Relaxed point defects in MgCdGe2As4 (I-4)

Each is one defect in a periodic cell, named by the atoms that it adds and removes. Nearby atoms may have rearranged, and its site needn't be the most stable one. Unless it was free, the lattice is the bulk crystal's, which may come from another functional.

Mg in place of one As atom (As23Cd6Ge12Mg7, charge +2, atomic moments summing to 0.6 μB), relaxed in r2SCAN+rVV10:
48
Lattice="2.9747 -8.9241 -5.571 2.9747 8.9241 -5.571 8.9241 -2.9747 5.571" pbc="T T T"
Cd 5.886 -3.096 -8.382
Cd 5.881 2.859 -8.368
Ge 8.87 -0.09 -8.344
As 7.391 -1.434 -6.993
As 4.422 -4.645 -6.858
As 4.396 1.268 -6.867
Ge 5.955 -6.017 -5.56
Ge 6.15 0.11 -5.551
Mg 2.952 -2.957 -5.518
Mg 8.785 -2.979 -5.475
Mg 14.81 -3.009 -5.549
Ge 11.857 -0.01 -5.495
Ge 5.883 5.938 -5.515
Mg 7.976 2.237 -5.017
As 4.671 -1.416 -4.275
As 4.604 -7.528 -4.202
As 10.551 -1.592 -4.184
As 4.649 4.354 -4.175
As 7.246 -4.551 -4.064
As 13.194 -4.478 -4.138
Cd 8.989 -6.213 -2.751
Ge 5.814 -2.982 -2.828
Cd 2.99 -0.051 -2.758
Ge 6.128 2.932 -2.827
Ge 11.865 2.948 -2.784
Ge 11.849 -3.054 -2.691
Cd 8.835 5.933 -2.697
Cd 9.054 -0.185 -2.59
As 4.522 1.657 -1.457
As 1.434 -1.66 -1.366
As 10.347 1.683 -1.354
As 10.359 -10.26 -1.326
As 4.394 -4.412 -1.301
As 10.3 -4.353 -1.287
As 7.309 -1.689 -1.347
As 7.328 4.345 -1.259
As 7.166 -7.646 -1.142
Mg 7.024 -4.974 -1.148
Mg 5.849 -0.001 -0.027
Mg 11.859 0.003 -0.001
Ge 8.873 -2.938 0.121
Ge 8.847 3.012 0.062
As 7.598 1.345 1.348
As 10.237 -7.438 1.416
As 7.458 -4.538 1.414
As 4.307 -1.495 1.388
As 10.255 -1.468 1.454
Ge 8.907 -0.034 2.871

Cd in place of one As atom (As23Cd7Ge12Mg6, charge +1), relaxed in r2SCAN+rVV10:
48
Lattice="2.9747 -8.9241 -5.571 2.9747 8.9241 -5.571 8.9241 -2.9747 5.571" pbc="T T T"
Cd 5.868 -3.138 -8.524
Cd 5.86 2.929 -8.354
As 7.458 -1.534 -7.185
As 4.377 -4.576 -6.931
As 4.406 1.25 -6.93
Ge 6.034 -0.193 -5.808
Ge 5.858 -5.926 -5.556
Mg 8.777 -2.896 -5.466
As 4.624 -1.502 -4.267
As 4.695 4.378 -4.271
As 4.563 -7.471 -4.201
As 7.224 -4.472 -4.171
As 13.24 -4.417 -4.205
As 10.574 -1.515 -4.238
Cd 6.987 1.373 -4.061
Ge 5.928 -8.98 -2.87
Cd 3.056 0.085 -2.853
Cd 8.858 -5.981 -2.767
Ge 5.895 -2.987 -2.819
Ge 11.87 -2.996 -2.797
Cd 9.173 -0.059 -2.625
Ge 6.023 3.212 -2.581
As 10.429 -10.229 -1.386
As 7.352 -7.672 -1.371
As 4.423 -4.326 -1.382
As 10.352 -4.282 -1.394
As 1.525 -1.584 -1.441
As 7.355 -1.578 -1.439
As 4.46 1.787 -1.375
As 10.448 1.775 -1.333
As 7.435 4.545 -1.196
Mg 6.106 -5.823 -0.121
Mg 5.911 0.096 -0.073
Ge 8.925 -8.922 -0.016
Mg 11.825 -5.9 -0.007
Ge 2.961 -2.944 -0.033
Ge 8.9 -2.888 -0.032
Mg 11.903 -0.013 -0.022
Ge 8.878 3.059 0.038
As 4.338 -1.438 1.283
As 10.229 -7.404 1.365
As 7.587 -4.396 1.384
As 10.24 -1.411 1.368
As 7.556 1.5 1.356
Ge 8.948 -5.889 2.751
Cd 5.919 -2.901 2.771
Ge 8.892 0.041 2.773
Mg 8.922 -2.98 5.517

Cd in place of one As atom (As23Cd7Ge12Mg6, charge +3), relaxed in r2SCAN+rVV10:
48
Lattice="2.9747 -8.9241 -5.571 2.9747 8.9241 -5.571 8.9241 -2.9747 5.571" pbc="T T T"
Cd 5.885 -3.076 -8.477
As 7.55 -1.484 -7.124
As 4.5 1.299 -6.994
As 4.434 -4.6 -6.945
Ge 5.906 -0.314 -5.854
Mg 2.994 2.925 -5.603
Ge 5.887 -5.93 -5.547
Mg 8.861 -2.977 -5.475
As 4.696 4.406 -4.295
As 4.598 -7.488 -4.227
As 7.271 -4.502 -4.173
As 13.25 -4.42 -4.23
As 10.61 -1.559 -4.238
As 4.621 -1.539 -4.227
Cd 6.935 1.167 -3.878
Cd 2.992 0.072 -2.87
Ge 5.981 -8.915 -2.847
Cd 2.999 -5.938 -2.834
Ge 5.943 -3.031 -2.801
Ge 11.904 -3.03 -2.761
Cd 8.889 -5.985 -2.719
Cd 9.232 -0.127 -2.593
Ge 5.871 3.289 -2.542
As 10.454 -10.229 -1.359
As 10.388 -4.291 -1.358
As 1.536 -1.598 -1.43
As 7.374 -1.602 -1.433
As 4.473 1.714 -1.398
As 7.373 -7.643 -1.314
As 4.465 -4.334 -1.344
As 10.483 1.739 -1.336
As 7.511 4.434 -1.278
Ge 8.946 -8.933 0.008
Mg 11.823 -5.963 -0.011
Mg 6.044 -5.889 -0.006
Ge 3.007 -2.908 -0.031
Ge 8.911 -2.92 -0.02
Mg 5.95 0.068 -0.045
Ge 8.909 2.969 0.079
As 4.358 -1.429 1.327
As 10.238 -1.421 1.346
As 10.235 -7.427 1.392
As 7.594 -4.419 1.4
As 7.555 1.476 1.403
Ge 8.965 -5.897 2.761
Cd 5.97 -2.878 2.773
Ge 8.914 0.019 2.784
Mg 8.939 -2.992 5.511

Cd in place of one As atom (As23Cd7Ge12Mg6, charge -1), relaxed in r2SCAN+rVV10:
48
Lattice="2.9747 -8.9241 -5.571 2.9747 8.9241 -5.571 8.9241 -2.9747 5.571" pbc="T T T"
Cd 5.912 -3.103 -8.453
Ge 8.9 -0.055 -8.364
Cd 5.885 2.984 -8.176
As 7.412 -1.467 -7.06
As 4.36 -4.601 -6.935
As 4.368 1.209 -6.917
Ge 5.926 -0.149 -5.651
Mg 3.049 2.983 -5.589
Ge 5.772 -5.965 -5.48
Mg 8.807 -2.935 -5.502
Ge 5.996 5.903 -5.527
Mg 9.188 2.783 -5.394
As 10.582 -1.527 -4.274
As 7.187 -4.462 -4.192
As 13.244 -4.458 -4.204
As 4.537 -1.621 -4.227
As 4.682 4.385 -4.192
As 4.494 -7.477 -4.074
Cd 7.16 1.442 -4.136
Cd 8.911 -5.951 -2.883
Cd 9.276 0.256 -2.948
Ge 5.903 -3.011 -2.754
Ge 11.877 -2.99 -2.846
Cd 3.069 0.059 -2.839
Cd 8.874 5.943 -2.761
Ge 5.939 2.993 -2.583
As 7.46 -1.49 -1.585
As 7.495 -7.657 -1.452
As 10.49 -10.306 -1.396
As 10.359 -4.279 -1.434
As 1.61 -1.63 -1.388
As 4.351 1.74 -1.262
As 10.561 1.784 -1.292
As 4.581 -4.421 -1.191
As 7.375 4.413 -1.235
Ge 8.915 -2.839 -0.104
Mg 5.921 0.029 -0.108
Ge 8.982 -8.969 -0.044
Mg 11.771 -5.95 -0.036
Mg 0.054 -0.062 -0.01
Ge 8.916 3.024 0
As 7.635 -4.367 1.345
As 4.339 -1.447 1.343
As 10.297 -1.424 1.33
As 7.591 1.452 1.307
As 10.252 -7.439 1.411
Ge 8.921 -0.008 2.741
Ge 8.992 -5.843 2.766

Cd in place of one As atom (As23Cd7Ge12Mg6, charge -3), relaxed in r2SCAN+rVV10:
48
Lattice="2.9747 -8.9241 -5.571 2.9747 8.9241 -5.571 8.9241 -2.9747 5.571" pbc="T T T"
Cd 5.947 -3.113 -8.402
Cd 6.063 2.986 -8.153
As 7.447 -1.436 -7.052
As 4.421 1.267 -6.957
As 4.267 -4.541 -6.934
Ge 5.897 -0.129 -5.648
Mg 3.023 8.845 -5.584
Ge 5.736 -5.916 -5.531
Mg 8.826 -2.957 -5.515
Mg 3.129 2.841 -5.38
Mg 9.043 2.761 -5.173
As 4.378 -1.631 -4.416
As 10.632 -1.565 -4.293
As 13.257 -4.485 -4.166
As 7.143 -4.422 -4.209
As 4.75 4.432 -4.168
As 4.563 -7.52 -4.103
Cd 7.179 1.12 -3.888
Cd 9.554 0.354 -2.979
Ge 5.842 -2.835 -2.888
Cd 2.97 0.026 -2.901
Ge 6.025 -8.983 -2.785
Cd 8.864 -5.897 -2.817
Ge 11.887 -3.001 -2.816
Ge 6.017 2.993 -2.654
Ge 11.941 2.872 -2.633
As 7.32 -1.072 -2.017
As 10.507 -10.314 -1.428
As 10.23 -4.111 -1.429
As 1.61 -1.682 -1.36
As 4.284 1.815 -1.381
As 7.463 -7.603 -1.343
As 7.435 4.406 -1.262
As 4.7 -4.326 -1.2
As 10.608 1.63 -1.005
Ge 8.516 -2.693 -0.197
Mg 5.868 0.112 -0.229
Mg 11.515 -5.921 -0.119
Ge 9.023 -8.982 -0.035
Ge 3.096 -2.984 0.047
Ge 8.897 2.988 0.055
As 10.177 -1.486 1.267
As 7.505 1.457 1.341
As 7.843 -4.598 1.401
As 4.475 -1.459 1.362
As 10.316 -7.533 1.484
Cd 6.081 -3.138 2.706
Ge 8.933 -0.013 2.701

Cd in place of one As atom (As23Cd7Ge12Mg6, charge +2, atomic moments summing to 0.6 μB), relaxed in r2SCAN+rVV10:
48
Lattice="2.9747 -8.9241 -5.571 2.9747 8.9241 -5.571 8.9241 -2.9747 5.571" pbc="T T T"
Cd 5.859 -3.099 -8.505
Cd 5.895 2.958 -8.385
As 7.485 -1.497 -7.165
As 4.437 1.286 -6.96
As 4.392 -4.58 -6.941
Ge 5.968 -0.229 -5.815
Ge 5.863 -5.917 -5.554
Mg 8.8 -2.912 -5.471
As 4.609 -1.513 -4.253
As 4.683 4.403 -4.283
As 4.572 -7.47 -4.215
As 7.237 -4.475 -4.175
As 13.237 -4.407 -4.226
As 10.591 -1.53 -4.243
Cd 6.97 1.324 -3.999
Ge 5.947 -8.946 -2.869
Cd 3.016 0.082 -2.864
Cd 8.865 -5.98 -2.758
Ge 5.904 -2.997 -2.816
Ge 11.88 -3.01 -2.778
Cd 9.184 -0.091 -2.62
Ge 5.937 3.253 -2.566
As 10.434 -10.225 -1.382
As 7.357 -7.658 -1.356
As 4.426 -4.322 -1.377
As 10.353 -4.281 -1.385
As 1.519 -1.585 -1.441
As 7.351 -1.581 -1.441
As 4.449 1.76 -1.387
As 10.449 1.765 -1.352
As 7.455 4.506 -1.23
Mg 6.095 -5.824 -0.106
Mg 5.919 0.093 -0.066
Ge 8.931 -8.921 -0.014
Mg 11.815 -5.917 -0.018
Ge 2.972 -2.921 -0.037
Ge 8.896 -2.89 -0.032
Mg 11.894 -0.014 -0.033
Ge 8.885 3.026 0.049
As 4.342 -1.431 1.294
As 10.225 -7.406 1.367
As 7.584 -4.394 1.388
As 10.232 -1.408 1.354
As 7.551 1.495 1.369
Ge 8.948 -5.885 2.746
Cd 5.93 -2.887 2.771
Ge 8.893 0.037 2.772
Mg 8.928 -2.974 5.508

Cd in place of one As atom (As23Cd7Ge12Mg6, charge -4, atomic moments summing to 0.5 μB), loosely relaxed in r2SCAN+rVV10:
48
Lattice="2.9747 -8.9241 -5.571 2.9747 8.9241 -5.571 8.9241 -2.9747 5.571" pbc="T T T"
Cd 5.894 -3.108 -8.367
Cd 6.044 2.989 -8.164
As 7.454 -1.428 -7.085
As 4.397 1.296 -6.981
As 4.253 -4.566 -6.905
Ge 5.915 -0.086 -5.699
Ge 5.769 -5.926 -5.534
Mg 8.809 -2.927 -5.498
Ge 6.059 5.869 -5.514
Mg 3.118 2.825 -5.37
Mg 9.034 2.714 -5.124
As 4.441 -1.615 -4.483
As 10.602 -1.521 -4.259
As 13.241 -4.463 -4.163
As 7.13 -4.4 -4.21
As 4.568 -7.517 -4.117
As 4.695 4.435 -4.117
Cd 7.176 1.098 -3.868
Cd 3.023 0.011 -2.957
Cd 9.594 0.468 -2.942
Ge 6.039 -8.993 -2.818
Cd 8.827 -5.893 -2.829
Ge 11.86 -2.987 -2.818
Ge 5.798 -2.828 -2.825
Ge 6.022 3.003 -2.658
Ge 11.964 2.896 -2.635
As 7.372 -1.042 -2.07
As 10.503 -10.346 -1.429
As 10.207 -4.115 -1.437
As 1.671 -1.682 -1.372
As 4.306 1.788 -1.389
As 7.448 -7.613 -1.348
As 7.421 4.425 -1.248
As 4.666 -4.472 -1.103
As 10.676 1.696 -0.942
Mg 5.909 0.076 -0.26
Ge 8.494 -2.674 -0.219
Mg 11.526 -5.888 -0.116
Ge 9.021 -8.989 -0.043
Mg 0.075 -0.101 -0.025
Ge 8.887 2.993 0.061
As 4.476 -1.481 1.322
As 10.166 -1.502 1.271
As 7.842 -4.607 1.389
As 7.498 1.448 1.354
As 10.318 -7.517 1.458
Cd 6.069 -3.154 2.688
Ge 8.924 -0.029 2.711

Cd in place of one Ge atom (As24Cd7Ge11Mg6, charge -2), relaxed in r2SCAN+rVV10:
48
Lattice="2.9747 -8.9241 -5.571 2.9747 8.9241 -5.571 8.9241 -2.9747 5.571" pbc="T T T"
Mg 5.923 -0.007 -11.084
Cd 6.004 -2.983 -8.416
Cd 5.891 2.972 -8.395
As 7.541 -1.374 -7.086
As 4.455 -4.603 -6.962
As 4.318 1.414 -7.029
Ge 5.949 -5.959 -5.586
Mg 2.978 -2.97 -5.569
Mg 8.841 -2.944 -5.616
Cd 5.94 0.002 -5.588
Ge 11.848 0.009 -5.588
Mg 2.979 2.957 -5.563
Ge 5.98 5.902 -5.573
Mg 8.947 2.915 -5.488
As 10.462 -1.476 -4.255
As 4.638 -7.469 -4.204
As 7.26 -4.439 -4.204
As 4.661 4.391 -4.214
As 13.182 -4.411 -4.14
As 4.547 -1.622 -4.115
As 7.357 1.556 -4.074
Ge 6.005 -9.002 -2.868
Cd 8.927 -5.93 -2.799
Ge 5.874 -3.047 -2.764
Ge 11.82 -2.876 -2.815
Cd 2.984 -0.058 -2.752
Ge 6.043 3.01 -2.761
Ge 11.91 2.973 -2.758
Cd 8.914 5.958 -2.775
Cd 8.962 0.052 -2.712
As 7.406 -7.597 -1.424
As 10.439 -4.295 -1.379
As 7.438 -1.709 -1.408
As 4.494 1.68 -1.405
As 10.428 -10.248 -1.347
As 4.484 -4.418 -1.324
As 1.458 -1.656 -1.298
As 10.468 1.674 -1.28
As 7.417 4.366 -1.29
Mg 6.004 0.013 -0.123
Ge 8.925 -2.995 0.009
Ge 8.929 3.013 0.022
As 10.222 -7.388 1.322
As 4.404 -1.47 1.262
As 7.597 -4.487 1.403
As 10.262 -1.486 1.398
As 7.588 1.461 1.353
Ge 8.924 -0.004 2.784

Cd in place of one Ge atom (As24Cd7Ge11Mg6, charge -1, atomic moments summing to 0.6 μB), relaxed in r2SCAN+rVV10:
48
Lattice="2.9747 -8.9241 -5.571 2.9747 8.9241 -5.571 8.9241 -2.9747 5.571" pbc="T T T"
Mg 5.927 -0.002 -11.097
Cd 5.966 -3.01 -8.438
As 7.496 -1.359 -7.133
As 4.361 1.404 -7.066
As 4.451 -4.606 -6.957
Ge 5.958 -5.954 -5.592
Mg 2.973 -2.983 -5.564
Mg 8.819 -2.916 -5.61
Ge 11.854 0.001 -5.59
Ge 5.984 5.906 -5.569
Cd 5.97 0.002 -5.52
Mg 2.983 2.937 -5.547
Mg 8.972 2.933 -5.503
As 4.649 -7.469 -4.226
As 7.261 -4.43 -4.21
As 13.187 -4.414 -4.163
As 10.464 -1.466 -4.245
As 4.672 4.384 -4.215
As 4.538 -1.624 -4.12
As 7.361 1.611 -4.076
Ge 6.011 -8.991 -2.877
Cd 2.954 -5.946 -2.857
Cd 8.919 -5.931 -2.806
Ge 5.881 -3.043 -2.759
Ge 11.82 -2.908 -2.811
Cd 8.922 5.954 -2.776
Cd 2.977 -0.066 -2.745
Cd 8.944 0.04 -2.717
Ge 6.03 3.026 -2.72
Ge 11.91 2.969 -2.748
As 10.431 -10.251 -1.352
As 7.408 -7.6 -1.421
As 10.43 -4.304 -1.374
As 7.433 -1.708 -1.403
As 4.49 1.671 -1.402
As 4.482 -4.413 -1.332
As 1.457 -1.664 -1.292
As 10.449 1.664 -1.294
As 7.418 4.387 -1.277
Mg 6.001 0.012 -0.112
Ge 8.931 -2.99 0.017
Ge 8.913 3.006 0.032
As 10.213 -7.395 1.331
As 4.407 -1.477 1.27
As 7.606 -4.484 1.404
As 10.264 -1.49 1.408
As 7.581 1.457 1.36
Ge 8.923 -0.002 2.788

Ge in place of one Cd atom (As24Cd5Ge13Mg6, charge +2), relaxed in r2SCAN+rVV10:
48
Lattice="2.9747 -8.9241 -5.571 2.9747 8.9241 -5.571 8.9241 -2.9747 5.571" pbc="T T T"
Cd 5.95 -2.938 -8.351
Ge 8.941 0.005 -8.291
As 4.436 -4.604 -6.976
As 4.516 1.427 -6.995
As 7.463 -1.323 -6.915
Ge 5.922 -5.891 -5.577
Mg 3.007 -2.963 -5.61
Mg 8.936 -2.986 -5.576
Ge 11.939 -0.084 -5.586
Ge 6.005 0.039 -5.563
Mg 8.927 2.921 -5.554
Ge 5.882 5.917 -5.554
As 7.291 -4.449 -4.199
As 13.246 -4.446 -4.225
As 4.592 -1.462 -4.242
As 10.548 -1.496 -4.197
As 4.582 4.43 -4.159
As 4.545 -7.394 -4.137
As 7.27 1.527 -4.139
Ge 5.918 -2.983 -2.873
Ge 11.932 -2.95 -2.86
Ge 2.986 -5.953 -2.787
Cd 8.988 -5.92 -2.79
Cd 2.965 0.009 -2.788
Cd 8.868 -0.043 -2.753
Ge 11.908 2.927 -2.742
Ge 5.908 2.976 -2.742
As 10.46 -10.29 -1.427
As 4.413 -4.386 -1.426
As 10.492 -4.248 -1.371
As 1.478 -1.654 -1.372
As 10.401 1.617 -1.368
As 7.418 4.309 -1.38
As 7.493 -7.576 -1.347
As 7.335 -1.713 -1.342
As 4.432 1.631 -1.327
Ge 8.928 -2.988 -0.015
Mg 5.936 0.007 0.009
Mg 11.882 0.032 0.011
Ge 8.912 2.977 -0.014
Mg 11.881 5.936 -0.023
As 7.643 -4.547 1.343
As 10.262 -1.484 1.349
As 10.364 -7.499 1.411
As 4.272 -1.457 1.351
As 7.594 1.465 1.353
Cd 5.952 -3.007 2.743
Ge 8.939 -0.001 2.742

Ge in place of one Mg atom (As48Cd12Ge25Mg11, charge +2), relaxed in r2SCAN+rVV10:
96
Lattice="-8.9241 -8.9241 -5.571 -8.9241 8.9241 5.571 -5.9494 5.9494 -11.1421" pbc="T T T"
As -13.334 -1.537 -15.343
Cd -14.929 0.041 -13.871
As -13.372 -4.315 -12.462
As -13.34 1.631 -12.502
As -19.389 1.719 -12.52
Ge -8.88 2.998 -11.22
Ge -14.862 -2.959 -11.097
Mg -11.851 0.036 -11.1
Mg -17.895 0.057 -11.141
Ge -20.858 3.012 -11.067
Ge -14.869 2.964 -11.146
Mg -11.903 5.941 -11.134
Mg -17.819 5.952 -11.13
As -13.516 -1.45 -9.757
As -16.197 1.462 -9.784
As -10.174 1.546 -9.759
As -19.491 4.503 -9.754
As -13.546 4.474 -9.778
As -7.483 4.515 -9.777
As -16.181 7.428 -9.768
As -10.265 -4.522 -9.737
As -10.254 7.405 -9.745
Ge -14.868 0.004 -8.359
Ge -8.903 0.005 -8.361
Cd -17.826 2.966 -8.36
Cd -11.894 2.987 -8.365
Ge -14.865 5.946 -8.361
Cd -17.848 8.891 -8.358
Cd -11.881 -2.962 -8.345
Cd -5.888 2.936 -8.302
Ge -20.855 5.901 -8.334
Ge -8.878 6.005 -8.336
Cd -11.917 8.934 -8.344
As -13.393 1.336 -6.964
As -16.339 4.62 -6.951
As -10.34 4.608 -6.969
As -13.387 7.259 -6.951
As -16.314 10.563 -6.974
As -10.356 -7.383 -6.942
As -16.31 -1.348 -6.948
As -10.378 -1.313 -6.944
As -7.461 1.335 -6.932
As -19.388 7.273 -6.943
As -7.456 7.307 -6.885
Mg -14.823 -3.013 -5.613
Mg -8.918 -2.964 -5.582
Ge -11.896 0.014 -5.579
Ge -5.936 -0.001 -5.575
Mg -14.847 2.986 -5.601
Ge -17.868 5.913 -5.573
Ge -11.861 5.945 -5.588
Mg -14.87 8.893 -5.59
Mg -8.911 2.977 -5.544
As -16.504 1.491 -4.258
As -10.566 -4.418 -4.186
As -13.229 -1.517 -4.225
As -7.283 -1.495 -4.204
As -10.564 1.502 -4.195
As -4.618 1.511 -4.194
As -13.201 4.438 -4.223
As -7.261 4.443 -4.174
As -16.54 7.446 -4.224
As -10.554 7.459 -4.212
As -13.242 10.364 -4.201
Ge -5.97 -2.988 -2.806
Ge -11.91 -2.944 -2.772
Cd -3.006 -0.064 -2.837
Cd -8.915 0.017 -2.769
Cd -14.827 0.056 -2.845
Ge -17.786 2.935 -2.804
Ge -11.876 2.987 -2.795
Ge -5.937 2.964 -2.765
Cd -14.858 5.954 -2.835
Cd -8.92 5.958 -2.784
Ge -11.889 8.901 -2.787
As -4.499 -1.652 -1.388
As -10.42 -1.643 -1.37
As -13.334 1.632 -1.379
As -4.388 4.235 -1.386
As -16.382 4.306 -1.403
As -10.428 4.318 -1.373
As -13.371 7.582 -1.378
As -10.427 10.248 -1.398
As -7.405 1.66 -1.342
Ge -14.905 2.934 -0.078
Ge -17.843 0.001 -0.001
Ge -8.921 3.004 0.009
Mg -11.958 5.887 -0.007
Ge -8.92 8.906 -0.045
Mg -11.881 11.868 0.01
Ge -2.938 2.937 0.074
As -10.283 7.406 1.305
As -13.61 4.392 1.385
As -7.577 4.527 1.381
Ge -8.969 5.993 2.759
As -7.485 7.389 4.197

Mg in place of one Ge atom (As48Cd12Ge23Mg13, charge -2), relaxed in r2SCAN+rVV10:
96
Lattice="-8.9241 -8.9241 -5.571 -8.9241 8.9241 5.571 -5.9494 5.9494 -11.1421" pbc="T T T"
As -13.217 -1.532 -15.303
Cd -14.966 -0.042 -13.93
As -13.271 -4.333 -12.551
As -19.33 1.633 -12.535
As -13.388 1.594 -12.53
Mg -11.901 -0.015 -11.103
Ge -14.891 2.924 -11.142
Ge -8.916 2.992 -11.117
Mg -11.94 5.866 -11.139
Mg -5.965 5.954 -11.097
As -19.438 4.472 -9.866
As -10.332 7.402 -9.856
As -10.253 1.471 -9.771
As -10.303 -4.475 -9.747
As -13.534 -1.368 -9.732
As -16.212 1.441 -9.748
As -13.573 4.424 -9.749
As -7.615 4.499 -9.729
As -16.231 7.394 -9.741
Cd -11.94 -2.889 -8.36
Cd -17.874 2.96 -8.376
Cd -5.874 3.003 -8.357
Ge -20.782 5.854 -8.389
Ge -8.974 6.036 -8.383
Cd -11.91 8.904 -8.38
Ge -14.8 0.039 -8.323
Ge -8.923 0.016 -8.337
Cd -11.899 2.949 -8.314
Ge -14.89 5.914 -8.342
Cd -17.879 8.911 -8.325
As -16.329 -1.322 -6.972
As -7.443 1.362 -6.96
As -10.389 4.637 -6.959
As -7.567 7.302 -6.975
As -10.408 -7.284 -6.921
As -10.375 -1.314 -6.902
As -16.367 4.594 -6.924
As -19.384 7.247 -6.947
As -13.421 7.263 -6.948
As -16.351 10.57 -6.935
As -13.425 1.383 -6.846
Mg -8.921 -2.985 -5.571
Ge -5.961 0.013 -5.568
Mg -2.999 2.963 -5.594
Ge -17.878 5.936 -5.561
Mg -5.958 5.946 -5.572
Ge -11.89 5.951 -5.57
Mg -14.894 8.901 -5.582
Mg -8.936 8.92 -5.596
Ge -11.902 11.887 -5.597
Ge -11.917 -0.002 -5.544
Mg -14.898 3.004 -5.498
Mg -8.947 2.97 -5.549
As -10.602 -4.441 -4.254
As -13.264 -1.526 -4.207
As -7.285 -1.515 -4.203
As -16.554 1.504 -4.19
As -10.592 1.505 -4.185
As -4.654 1.514 -4.178
As -7.324 4.334 -4.179
As -13.225 4.467 -4.174
As -10.544 7.43 -4.181
As -16.544 7.451 -4.193
As -13.228 10.357 -4.243
Ge -11.912 -2.992 -2.811
Ge -5.975 -3 -2.778
Cd -14.898 -0.009 -2.789
Cd -8.929 0.001 -2.793
Cd -2.994 0.009 -2.789
Ge -6.06 2.93 -2.764
Ge -17.886 2.975 -2.78
Ge -11.906 2.985 -2.765
Cd -8.893 5.864 -2.788
Cd -14.89 5.962 -2.767
Ge -11.892 8.911 -2.804
As -10.42 -1.686 -1.405
As -4.486 -1.672 -1.383
As -13.38 1.636 -1.38
As -16.387 4.283 -1.372
As -4.52 4.288 -1.436
As -13.373 7.61 -1.369
As -10.442 10.238 -1.365
As -7.448 1.582 -1.297
As -10.463 4.301 -1.32
Mg -11.86 -0.006 -0.066
Ge -14.893 2.942 0.015
Ge -8.955 2.947 0.026
Ge -3.036 2.984 -0.034
Mg -5.964 5.928 -0.043
Mg -11.929 5.956 0.018
Ge -8.919 8.901 -0.018
As -13.561 4.467 1.372
As -7.614 4.479 1.365
As -10.268 7.417 1.369
Ge -8.938 5.95 2.785
As -7.486 7.284 4.211
